Relaxed structures from a DFT study of interstitial C near the interface of SiO2 on the polar faces of 4H-SiC

They can include metastable forms and reference structures, such as a clean host or a free molecule. Learned potentials proposed many of the starting structures, and made any amorphous part.

A periodic cell (C92H8O63Si120, charge +1, net moment 1 μB), relaxed in r2SCAN:
283
Lattice="11.0972 0 0 -0.4268 11.089 0 -0.8096 0.6209 25.9901" pbc="T T T"
C 4.052 4.621 0.476
C 4.923 1.626 0.621
C 3.16 7.612 0.599
C 10.842 0.098 0.743
C 7.952 1.024 0.717
C 1.877 2.37 0.738
C 7.03 3.868 0.742
C 0.956 5.285 0.692
C 6.15 6.849 0.672
C 8.266 9.012 0.681
C 2.307 10.548 0.73
C 10.003 3.034 0.765
C 9.171 6.05 0.792
C 0.166 8.275 0.774
C 5.292 9.803 0.759
Si 2.736 5.836 1.122
Si 3.617 2.886 1.206
Si 5.737 5.108 1.245
Si 7.023 10.306 1.243
Si 6.587 2.159 1.321
Si 7.844 7.306 1.324
Si 4.867 8.07 1.296
Si 1.879 8.805 1.301
Si 4.023 11.036 1.325
Si 1.45 0.649 1.352
Si 0.593 3.564 1.355
Si 8.73 4.3 1.364
Si -0.237 6.57 1.405
Si 9.97 9.487 1.351
Si 9.624 1.349 1.474
C 3.612 2.884 3.144
C 5.732 5.083 3.145
C 2.723 5.819 3.075
C 1.46 0.658 3.24
C 6.587 2.134 3.217
C 0.604 3.593 3.24
C 8.726 4.341 3.243
C 7.868 7.304 3.213
C 4.862 8.051 3.193
C 1.881 8.793 3.194
C 9.985 9.51 3.239
C 7.021 10.296 3.174
C 4.026 11.032 3.208
C 9.591 1.372 3.315
C -0.233 6.558 3.265
Si 4.428 6.284 3.727
Si 6.161 0.414 3.839
Si 3.176 1.167 3.837
Si 5.304 3.37 3.817
Si 2.325 4.105 3.79
Si 7.431 5.578 3.825
Si 1.485 7.059 3.814
Si 6.589 8.556 3.8
Si 3.576 9.31 3.795
Si 0.199 1.881 3.9
Si 8.29 2.618 3.872
Si 10.436 4.83 3.869
Si 9.575 7.793 3.865
Si 0.601 10.019 3.852
Si 8.712 10.737 3.881
C 4.42 6.245 5.606
C 6.16 0.405 5.745
C 5.312 3.367 5.732
C 2.325 4.098 5.71
C 7.439 5.584 5.728
C 1.486 7.064 5.724
C 6.562 8.537 5.729
C 3.563 9.312 5.692
C 3.183 1.157 5.756
C 0.19 1.882 5.781
C 8.291 2.621 5.761
C 10.437 4.84 5.756
C 9.578 7.801 5.755
C 0.598 10.029 5.753
C 8.699 10.74 5.772
Si 4.807 7.981 6.07
Si 5.731 5.099 6.332
Si 2.739 5.811 6.339
Si 1.475 0.663 6.394
Si 9.57 1.385 6.377
Si 6.582 2.128 6.37
Si 3.609 2.884 6.374
Si 0.627 3.612 6.367
Si 8.726 4.35 6.362
Si -0.222 6.569 6.357
Si 7.868 7.308 6.35
Si 1.869 8.799 6.359
Si 9.992 9.529 6.388
Si 6.99 10.267 6.395
Si 4.039 11.009 6.383
C 4.396 7.907 7.849
C 8.741 4.357 8.248
C 5.742 5.147 8.238
C -0.185 6.58 8.241
C 7.97 7.325 8.232
C 1.487 0.68 8.291
C 9.592 1.403 8.255
C 6.584 2.134 8.262
C 3.621 2.902 8.282
C 0.641 3.619 8.251
C 2.73 5.802 8.257
C 1.808 8.841 8.265
C 9.991 9.557 8.28
C 7.046 10.324 8.302
C 4.044 11.009 8.306
C 5.377 8.224 8.665
Si 7.004 3.86 8.842
Si 9.224 6.099 8.834
Si 7.906 0.958 8.932
Si 1.916 2.41 8.928
Si 10.046 3.109 8.858
Si 4.046 4.628 8.928
Si 1.039 5.322 8.913
Si 2.94 7.54 8.91
Si 0.143 8.32 8.91
Si 8.311 9.065 8.925
Si 2.324 10.536 8.936
Si -0.656 11.279 8.917
Si 4.88 1.675 8.951
Si 6.397 6.744 8.986
Si 5.398 9.991 9.107
C 10.063 3.11 10.721
C 6.996 3.862 10.697
C 9.183 6.129 10.687
C 7.896 0.947 10.846
C 1.917 2.426 10.837
C 4.053 4.633 10.834
C 1.064 5.356 10.824
C 6.211 6.822 10.848
C 3.196 7.594 10.791
C 0.194 8.311 10.802
C 8.299 9.062 10.824
C 2.338 10.544 10.823
C -0.658 11.29 10.812
C 4.886 1.677 10.885
C 5.333 9.868 10.95
Si 8.745 4.366 11.126
Si 1.479 0.696 11.431
Si 5.785 5.089 11.434
Si -0.242 6.574 11.421
Si 7.922 7.314 11.441
Si 1.898 8.824 11.437
Si 10.023 9.562 11.427
Si 9.603 1.446 11.48
Si 6.616 2.181 11.478
Si 3.606 2.924 11.52
Si 0.614 3.636 11.474
Si 2.776 5.861 11.466
Si 4.919 8.089 11.468
Si 7.057 10.318 11.513
Si 4.015 11.047 11.549
C 8.747 4.354 12.849
C 1.487 0.699 13.287
C 5.827 5.091 13.303
C -0.272 6.55 13.321
C 7.922 7.286 13.325
C 1.889 8.813 13.306
C 10.03 9.577 13.294
C 6.628 2.192 13.41
C 0.575 3.643 13.423
C 2.795 5.881 13.367
C 4.929 8.071 13.416
C 7.045 10.303 13.383
C 4.019 11.009 13.449
C 9.597 1.47 13.456
C 3.591 2.943 13.481
Si 7.65 5.45 13.835
Si 8.367 2.895 13.913
Si 10.207 4.808 13.876
Si 4.564 6.315 13.948
Si 1.434 7.091 13.918
Si 9.616 7.834 13.89
Si 0.633 10.067 13.912
Si 6.178 0.447 14.007
Si 3.166 1.175 14.004
Si 0.236 1.894 14.02
Si 5.355 3.426 13.999
Si 6.677 8.544 13.999
Si 8.751 10.798 13.98
Si 2.255 4.217 14.06
Si 3.564 9.233 14.059
C 8.734 4.421 15.177
H 1.278 7.167 15.363
O 9.558 7.967 15.518
O 6.054 0.445 15.615
O 2.955 1.07 15.632
O 5.513 3.637 15.627
O 4.794 6.177 15.575
O 7.004 8.578 15.629
O 0.691 10.235 15.554
O 8.761 10.537 15.608
O 0.431 1.68 15.677
O 1.993 4.508 15.669
O 3.33 8.947 15.667
Si 8.501 9.025 16.175
Si 1.533 0.57 16.258
H 8.717 4.461 16.263
Si 5.183 4.928 16.554
H 10.403 1.78 17.125
Si 2.39 5.146 17.119
O 2.435 6.763 17.115
Si 3.08 8.256 17.136
Si 6.224 0.755 17.18
O 7.447 1.798 17.322
O 3.87 4.581 17.428
O 6.27 5.297 17.682
O 8.758 8.972 17.74
O 4.885 1.454 17.777
O 4.547 8.185 17.794
O 1.643 0.432 17.854
O 6.092 10.41 17.886
O 10.009 1.535 17.974
O 2.094 9.126 18.078
O 1.483 4.581 18.331
Si 8.6 2.164 18.398
O 8.719 3.786 18.524
O 8.945 6.489 18.71
Si 5.577 9.073 18.654
Si 8.385 7.991 18.968
Si 1.469 10.334 18.961
O 6.773 8.069 19.068
Si 4.549 2.222 19.172
O 2.985 2.606 19.283
Si 5.88 5.048 19.282
O 5.483 3.492 19.431
Si 8.7 5.085 19.496
Si 1.87 3.703 19.657
O 0.05 10.012 19.652
O 8.139 1.459 19.782
H 4.829 5.943 19.755
O 4.833 9.564 19.985
O 0.518 2.994 20.201
O 7.229 5.237 20.157
O 2.487 10.676 20.194
O 4.951 1.173 20.325
O 9.037 8.587 20.306
O 9.804 4.877 20.649
Si 4.042 10.769 20.688
Si 10.083 9.7 20.827
O 2.424 4.659 20.874
Si 8.658 1.173 21.28
Si -0.523 3.605 21.297
O 9.249 10.998 21.312
O 9.507 2.485 21.729
O 1.034 6.706 21.74
O -0.234 9.042 22.086
O 7.345 0.927 22.216
Si 1.638 5.258 22.165
O 4.511 10.655 22.236
O 0.404 4.223 22.499
Si 0.177 7.64 22.746
Si 5.617 11.517 23.065
O 9.944 6.798 23.185
O 2.522 5.53 23.495
O 5.22 1.569 23.828
O 1.122 7.904 24.044
O 8.809 4.449 24.081
O 4.084 3.693 24.19
O 3.927 8.168 24.245
O 2.611 1.573 24.343
O 9.762 2.024 24.302
O 5.079 5.976 24.293
O 6.671 8.238 24.253
O 2.38 10.104 24.31
O 8.701 10.364 24.316
O 6.151 10.648 24.308
O -0.011 11.225 24.311
Si 9.569 5.867 24.443
Si 3.67 5.171 24.578
Si 4.062 2.2 24.724
Si 2.431 8.548 24.737
Si 5.316 7.503 24.789
Si 7.309 9.659 24.815
Si 1.49 11.308 24.873
Si 9.624 11.616 24.864
Si 8.788 3.11 25.024
O 7.442 2.119 25.311
O -0.117 5.64 25.259
O 8.533 6.754 25.335
H 0.986 3.003 25.632
H 6.262 4.465 25.637
H -0.673 8.848 25.669
H 4.454 10.435 25.656

A periodic cell (C92H8O63Si120, charge +1, net moment 1 μB), relaxed in r2SCAN:
283
Lattice="11.0972 0 0 -0.4268 11.089 0 -0.8096 0.6209 25.9901" pbc="T T T"
C 4.05 4.61 0.477
C 4.918 1.612 0.619
C 3.158 7.598 0.6
C 10.836 0.084 0.74
C 7.949 1.013 0.713
C 1.872 2.357 0.732
C 7.024 3.859 0.747
C 0.954 5.275 0.697
C 6.148 6.835 0.671
C 8.263 8.999 0.68
C 2.304 10.533 0.727
C 9.999 3.024 0.765
C 9.167 6.038 0.795
C 0.162 8.261 0.772
C 5.291 9.789 0.755
Si 2.736 5.825 1.13
Si 3.613 2.875 1.2
Si 7.021 10.294 1.239
Si 1.445 0.634 1.344
Si 6.583 2.147 1.318
Si 5.73 5.1 1.254
Si 7.839 7.295 1.327
Si 4.866 8.056 1.295
Si 1.875 8.789 1.299
Si 4.02 11.018 1.323
Si 0.591 3.553 1.355
Si 8.724 4.289 1.366
Si -0.242 6.558 1.408
Si 9.966 9.473 1.351
Si 9.62 1.337 1.471
C 3.608 2.871 3.135
C 2.726 5.809 3.086
C 1.452 0.641 3.229
C 6.584 2.123 3.213
C 0.603 3.582 3.239
C 8.72 4.331 3.245
C 5.722 5.076 3.157
C 7.859 7.296 3.217
C 4.863 8.037 3.183
C 1.876 8.774 3.189
C 9.981 9.496 3.24
C 7.021 10.286 3.169
C 4.022 11.009 3.208
C 9.588 1.362 3.313
C -0.241 6.545 3.267
Si 6.161 0.402 3.827
Si 3.166 1.153 3.811
Si 5.299 3.357 3.811
Si 2.326 4.093 3.79
Si 7.423 5.571 3.83
Si 4.427 6.29 3.757
Si 1.478 7.041 3.816
Si 6.576 8.55 3.807
Si 3.575 9.272 3.795
Si 0.6 10 3.848
Si 0.198 1.869 3.893
Si 8.287 2.608 3.869
Si 10.431 4.817 3.869
Si 9.565 7.78 3.868
Si 8.71 10.727 3.88
C 4.423 6.268 5.645
C 6.157 0.395 5.74
C 3.167 1.143 5.721
C 5.307 3.349 5.725
C 2.333 4.081 5.713
C 7.427 5.582 5.733
C 1.474 7.038 5.723
C 6.557 8.55 5.726
C 3.565 9.261 5.677
C 0.195 1.872 5.774
C 8.288 2.613 5.76
C 10.431 4.825 5.755
C 9.565 7.79 5.759
C 0.601 10.006 5.752
C 8.704 10.738 5.775
Si 4.822 7.987 6.221
Si 5.713 5.086 6.327
Si 2.741 5.799 6.348
Si 7.842 7.321 6.35
Si 4.012 10.977 6.269
Si 1.47 0.641 6.38
Si 9.578 1.385 6.37
Si 6.581 2.12 6.361
Si 3.611 2.851 6.357
Si 0.631 3.602 6.364
Si 8.716 4.349 6.359
Si -0.237 6.555 6.357
Si 1.875 8.764 6.354
Si 9.994 9.515 6.388
Si 6.994 10.265 6.393
C 4.7 7.948 8.068
C 9.633 1.434 8.25
C 0.654 3.613 8.249
C 8.723 4.367 8.244
C 5.704 5.12 8.223
C -0.24 6.566 8.241
C 7.828 7.371 8.237
C 3.975 10.742 8.159
C 1.48 0.652 8.283
C 6.606 2.13 8.261
C 3.637 2.799 8.274
C 2.72 5.764 8.258
C 1.847 8.754 8.258
C 10.013 9.538 8.283
C 7.157 10.391 8.311
C 4.558 9.356 8.441
Si 6.987 3.885 8.836
Si 9.134 6.127 8.828
Si 7.98 1.012 8.933
Si 1.914 2.378 8.925
Si 10.06 3.134 8.853
Si 4.03 4.574 8.91
Si 1.028 5.322 8.905
Si 6.111 6.866 8.851
Si 3.096 7.492 8.884
Si 0.167 8.282 8.899
Si 8.329 9.065 8.936
Si 2.267 10.466 8.924
Si -0.654 11.272 8.915
Si 4.945 1.621 8.978
Si 5.68 10.232 9.334
C 10.067 3.126 10.719
C 6.989 3.882 10.691
C 9.159 6.148 10.68
C 1.921 2.425 10.833
C 4.044 4.625 10.818
C 1.058 5.364 10.819
C 6.158 6.884 10.765
C 3.213 7.594 10.798
C 0.204 8.313 10.796
C 8.313 9.082 10.839
C 2.362 10.539 10.811
C -0.647 11.296 10.813
C 7.915 0.968 10.86
C 4.897 1.674 10.895
Si 8.741 4.382 11.117
C 5.399 9.899 11.072
Si 1.494 0.697 11.43
Si 5.772 5.13 11.39
Si -0.252 6.581 11.409
Si 7.884 7.329 11.406
Si 1.913 8.812 11.428
Si 10.042 9.566 11.43
Si 9.627 1.464 11.489
Si 6.629 2.205 11.487
Si 3.605 2.93 11.517
Si 0.619 3.646 11.469
Si 2.776 5.867 11.457
Si 4.913 8.097 11.486
Si 7.125 10.348 11.6
Si 4.022 11.057 11.579
C 8.75 4.363 12.841
C 1.499 0.706 13.287
C 5.826 5.115 13.273
C -0.273 6.559 13.309
C 7.91 7.301 13.304
C 1.898 8.82 13.302
C 10.042 9.587 13.3
C 6.634 2.208 13.412
C 0.581 3.654 13.42
C 2.798 5.888 13.362
C 4.936 8.089 13.432
C 7.077 10.327 13.445
C 9.609 1.484 13.467
C 3.596 2.952 13.476
C 4.023 11.02 13.469
Si 7.648 5.466 13.817
Si 8.374 2.912 13.915
Si 10.209 4.821 13.869
Si 4.567 6.329 13.945
Si 1.434 7.097 13.91
Si 9.613 7.84 13.876
Si 0.646 10.072 13.912
Si 6.186 0.467 14.025
Si 3.171 1.19 14.014
Si 0.249 1.907 14.022
Si 5.359 3.45 13.982
Si 6.686 8.553 14.019
Si 8.783 10.813 14.016
Si 2.259 4.229 14.057
Si 3.566 9.241 14.07
C 8.732 4.441 15.169
H 1.275 7.17 15.356
O 9.559 7.959 15.506
O 6.049 0.47 15.629
O 2.959 1.089 15.641
O 5.522 3.658 15.61
O 4.802 6.187 15.571
O 7.021 8.584 15.645
O 0.707 10.243 15.555
O 8.805 10.538 15.64
O 0.438 1.687 15.679
O 1.997 4.512 15.667
O 3.327 8.958 15.676
Si 8.523 9.022 16.186
Si 1.539 0.577 16.264
H 8.714 4.485 16.256
Si 5.188 4.938 16.55
H 10.407 1.788 17.131
Si 2.395 5.15 17.117
O 2.441 6.766 17.112
Si 3.081 8.261 17.142
Si 6.228 0.767 17.195
O 7.452 1.809 17.331
O 3.876 4.583 17.421
O 6.273 5.298 17.683
O 8.783 8.962 17.749
O 4.888 1.462 17.792
O 4.551 8.192 17.795
O 1.645 0.432 17.859
O 6.101 10.417 17.887
O 10.015 1.539 17.979
O 2.093 9.124 18.087
O 1.488 4.586 18.329
Si 8.606 2.168 18.408
O 8.724 3.788 18.538
O 8.949 6.488 18.722
Si 5.583 9.08 18.655
Si 8.391 7.99 18.978
Si 1.469 10.334 18.969
O 6.779 8.076 19.066
Si 4.545 2.229 19.184
O 2.98 2.609 19.285
Si 5.878 5.056 19.283
O 5.474 3.503 19.442
Si 8.699 5.087 19.51
Si 1.867 3.708 19.657
H 4.828 5.957 19.747
O 0.05 10.013 19.659
O 8.144 1.455 19.787
O 4.837 9.574 19.983
O 0.512 3.003 20.198
O 7.224 5.242 20.162
O 2.488 10.677 20.199
O 4.946 1.181 20.339
O 9.036 8.588 20.318
O 9.797 4.881 20.668
Si 4.043 10.773 20.694
Si 10.085 9.7 20.837
O 2.423 4.662 20.874
Si 8.661 1.171 21.287
Si -0.524 3.606 21.305
O 9.253 10.999 21.322
O 9.508 2.484 21.733
O 1.03 6.702 21.741
O -0.233 9.038 22.093
O 7.346 0.924 22.219
Si 1.639 5.257 22.168
O 4.514 10.65 22.239
O 0.408 4.218 22.504
Si 0.173 7.633 22.751
Si 5.619 11.512 23.07
O 9.94 6.791 23.188
O 2.525 5.53 23.495
O 5.221 1.565 23.828
O 1.119 7.891 24.048
O 8.812 4.439 24.08
O 4.069 3.681 24.189
O 3.925 8.151 24.245
O 6.667 8.227 24.25
O 2.61 1.556 24.339
O 9.759 2.012 24.301
O 5.081 5.96 24.292
O 2.379 10.088 24.307
O 8.699 10.349 24.313
O 6.152 10.64 24.31
O -0.014 11.212 24.309
Si 9.567 5.859 24.447
Si 3.669 5.162 24.58
Si 4.056 2.188 24.723
Si 2.43 8.533 24.739
Si 5.315 7.488 24.79
Si 7.307 9.646 24.814
Si 1.488 11.291 24.871
Si 9.62 11.602 24.862
Si 8.787 3.1 25.023
O 7.439 2.111 25.308
O -0.119 5.635 25.262
O 8.524 6.74 25.337
H 0.98 2.992 25.627
H 6.254 4.462 25.642
H -0.681 8.832 25.667
H 4.453 10.421 25.652

A periodic cell (C92H8O63Si120, charge +2), relaxed in r2SCAN:
283
Lattice="11.0972 0 0 -0.4268 11.089 0 -0.8096 0.6209 25.9901" pbc="T T T"
C 4.069 4.627 0.485
C 4.934 1.628 0.626
C 3.179 7.613 0.6
C 10.856 0.1 0.74
C 7.969 1.03 0.705
C 1.891 2.374 0.738
C 7.043 3.883 0.746
C 0.978 5.291 0.706
C 6.17 6.851 0.669
C 8.287 9.011 0.673
C 2.323 10.55 0.734
C 10.02 3.041 0.766
C 9.192 6.055 0.795
C 0.186 8.275 0.773
C 5.31 9.806 0.758
Si 2.76 5.843 1.137
Si 3.631 2.893 1.2
Si 7.047 10.307 1.219
Si 1.462 0.651 1.343
Si 6.604 2.17 1.3
Si 5.747 5.12 1.259
Si 7.863 7.308 1.321
Si 4.889 8.068 1.286
Si 1.897 8.804 1.296
Si 9.99 9.487 1.342
Si 4.038 11.034 1.322
Si 0.61 3.57 1.357
Si 8.747 4.306 1.363
Si -0.218 6.574 1.409
Si 9.641 1.355 1.466
C 3.624 2.893 3.143
C 2.755 5.833 3.109
C 1.471 0.66 3.238
C 6.606 2.152 3.197
C 0.624 3.601 3.247
C 8.742 4.348 3.246
C 5.738 5.099 3.173
C 7.884 7.308 3.215
C 4.893 8.049 3.18
C 1.9 8.79 3.194
C 10.01 9.509 3.236
C 7.054 10.295 3.153
C 4.044 11.023 3.227
C 9.608 1.38 3.312
C -0.216 6.562 3.272
Si 6.212 0.428 3.774
Si 3.178 1.182 3.805
Si 5.317 3.378 3.809
Si 2.343 4.119 3.799
Si 7.445 5.584 3.83
Si 4.455 6.321 3.79
Si 1.5 7.06 3.825
Si 6.603 8.558 3.798
Si 3.606 9.262 3.777
Si 0.625 10.016 3.846
Si 0.213 1.89 3.897
Si 8.306 2.627 3.864
Si 10.45 4.835 3.87
Si 9.589 7.794 3.864
Si 8.742 10.741 3.865
C 6.233 0.419 5.679
C 3.197 1.158 5.745
C 5.317 3.37 5.728
C 2.346 4.116 5.728
C 7.446 5.587 5.734
C 4.459 6.321 5.709
C 1.496 7.069 5.738
C 6.598 8.555 5.717
C 3.605 9.237 5.683
C 0.207 1.892 5.786
C 8.297 2.626 5.761
C 10.447 4.843 5.76
C 9.591 7.801 5.758
C 0.63 10.023 5.757
C 8.744 10.748 5.759
Si 4.087 10.973 6.031
Si 5.738 5.099 6.344
Si 7.875 7.315 6.348
Si 4.902 8.029 6.332
Si 1.476 0.657 6.384
Si 9.579 1.392 6.373
Si 6.586 2.14 6.358
Si 3.623 2.896 6.37
Si 0.64 3.626 6.374
Si 8.732 4.357 6.36
Si 2.764 5.841 6.369
Si -0.215 6.571 6.359
Si 1.902 8.793 6.365
Si 10.02 9.522 6.381
Si 7.05 10.259 6.357
C 4.385 10.679 7.879
C 8.73 4.358 8.245
C 5.727 5.095 8.241
C -0.213 6.584 8.244
C 7.87 7.326 8.235
C 1.415 0.705 8.291
C 9.546 1.403 8.256
C 6.555 2.121 8.268
C 3.578 2.952 8.288
C 0.631 3.641 8.261
C 2.746 5.873 8.278
C 4.898 7.998 8.25
C 1.914 8.821 8.281
C 10.028 9.538 8.278
C 7.075 10.272 8.271
C 4.104 0.295 8.654
Si 7.008 3.867 8.848
Si 9.166 6.11 8.836
Si 7.863 0.924 8.942
Si 10.03 3.115 8.863
Si 4.017 4.669 8.933
Si 1.044 5.356 8.923
Si 6.189 6.786 8.899
Si 3.184 7.576 8.941
Si 0.189 8.288 8.913
Si 8.341 9.024 8.914
Si 10.374 11.282 8.923
Si 1.879 2.434 8.952
Si 5.509 9.586 8.959
Si 4.893 1.936 9.096
Si 2.06 10.505 9.051
C 10.043 3.102 10.725
C 6.98 3.855 10.702
C 9.158 6.124 10.685
C 7.866 0.933 10.847
C 4.028 4.628 10.841
C 1.045 5.353 10.833
C 6.163 6.833 10.794
C 3.185 7.582 10.841
C 0.186 8.3 10.804
C 8.294 9.05 10.806
C 5.306 9.788 10.811
C -0.685 11.285 10.814
C 1.9 2.421 10.855
C 2.283 10.524 10.878
C 4.88 1.701 10.952
Si 8.73 4.364 11.131
Si 5.766 5.1 11.421
Si -0.267 6.565 11.426
Si 7.88 7.301 11.415
Si 10.008 9.55 11.427
Si 1.436 0.705 11.467
Si 9.578 1.44 11.489
Si 6.626 2.188 11.518
Si 0.589 3.638 11.489
Si 2.751 5.856 11.489
Si 4.894 8.055 11.496
Si 1.876 8.781 11.479
Si 7.027 10.289 11.471
Si 4.013 11.01 11.507
Si 3.573 2.94 11.569
C 8.729 4.344 12.854
C 1.462 0.69 13.304
C 5.807 5.088 13.293
C -0.295 6.543 13.322
C 7.893 7.278 13.303
C 1.864 8.8 13.336
C 10.008 9.567 13.289
C 7.012 10.285 13.346
C 6.619 2.188 13.43
C 0.554 3.638 13.434
C 2.772 5.87 13.388
C 4.913 8.063 13.422
C 4.014 10.986 13.411
C 9.577 1.463 13.461
C 3.57 2.937 13.506
Si 7.629 5.447 13.831
Si 8.353 2.893 13.932
Si 10.185 4.806 13.886
Si 1.406 7.076 13.943
Si 9.586 7.824 13.881
Si 0.604 10.055 13.93
Si 6.163 0.433 14.001
Si 3.154 1.155 13.998
Si 0.216 1.89 14.039
Si 5.342 3.427 14.01
Si 4.546 6.306 13.958
Si 6.657 8.532 13.994
Si 8.721 10.785 13.964
Si 2.23 4.211 14.089
Si 3.548 9.219 14.069
C 8.713 4.425 15.182
H 1.237 7.147 15.387
O 9.527 7.958 15.505
O 6.034 0.423 15.605
O 2.957 1.019 15.621
O 5.51 3.644 15.63
O 4.791 6.177 15.578
O 6.98 8.57 15.618
O 0.653 10.229 15.568
O 8.72 10.526 15.588
O 0.437 1.683 15.688
O 1.965 4.5 15.691
O 3.322 8.945 15.674
Si 8.475 9.016 16.172
Si 1.527 0.557 16.268
H 8.694 4.47 16.268
Si 5.177 4.933 16.566
Si 2.379 5.144 17.139
O 2.428 6.76 17.114
Si 3.077 8.251 17.148
Si 6.219 0.74 17.175
H 10.42 1.807 17.153
O 7.449 1.778 17.306
O 3.862 4.578 17.427
O 6.265 5.303 17.688
O 8.744 8.966 17.732
O 4.883 1.446 17.77
O 4.545 8.173 17.797
O 1.65 0.433 17.86
O 6.087 10.394 17.877
O 10.006 1.526 17.979
O 2.093 9.126 18.083
Si 8.592 2.156 18.394
O 1.481 4.581 18.354
O 8.71 3.78 18.509
O 8.944 6.483 18.701
Si 5.576 9.062 18.659
Si 8.384 7.983 18.967
Si 1.471 10.334 18.971
O 6.772 8.06 19.072
Si 4.555 2.214 19.168
O 2.992 2.602 19.281
Si 5.885 5.042 19.29
O 5.492 3.483 19.418
Si 8.704 5.077 19.487
O 0.047 10.016 19.647
Si 1.878 3.693 19.672
O 8.13 1.456 19.778
H 4.831 5.931 19.769
O 4.832 9.557 19.987
O 0.529 2.978 20.215
O 7.237 5.228 20.158
O 2.488 10.673 20.203
O 4.959 1.165 20.32
O 9.042 8.582 20.3
O 9.815 4.868 20.633
Si 4.045 10.765 20.691
Si 10.082 9.7 20.823
O 2.435 4.646 20.888
Si 8.657 1.172 21.275
Si -0.52 3.6 21.298
O 9.245 10.996 21.308
O 9.504 2.484 21.728
O 1.053 6.707 21.741
O -0.226 9.045 22.08
O 7.348 0.926 22.218
Si 1.643 5.254 22.17
O 4.515 10.655 22.239
O 0.401 4.228 22.502
Si 0.194 7.647 22.74
Si 5.624 11.513 23.065
O 9.966 6.804 23.189
O 2.525 5.524 23.506
O 5.231 1.561 23.84
O 1.14 7.916 24.039
O 8.835 4.46 24.085
O 4.102 3.695 24.203
O 3.947 8.171 24.247
O 6.693 8.231 24.248
O 2.617 1.581 24.348
O 9.788 2.031 24.303
O 5.091 5.975 24.292
O 2.407 10.11 24.319
O 8.716 10.368 24.31
O 6.163 10.642 24.309
O 0.006 11.218 24.314
Si 9.597 5.875 24.447
Si 3.682 5.174 24.578
Si 4.071 2.2 24.724
Si 2.45 8.55 24.732
Si 5.335 7.501 24.783
Si 7.327 9.655 24.803
Si 1.506 11.309 24.872
Si 9.639 11.618 24.856
Si 8.811 3.118 25.018
O 7.463 2.13 25.304
O -0.089 5.651 25.271
O 8.56 6.761 25.341
H 0.998 3.009 25.633
H 6.27 4.503 25.641
H -0.651 8.842 25.668
H 4.462 10.441 25.655
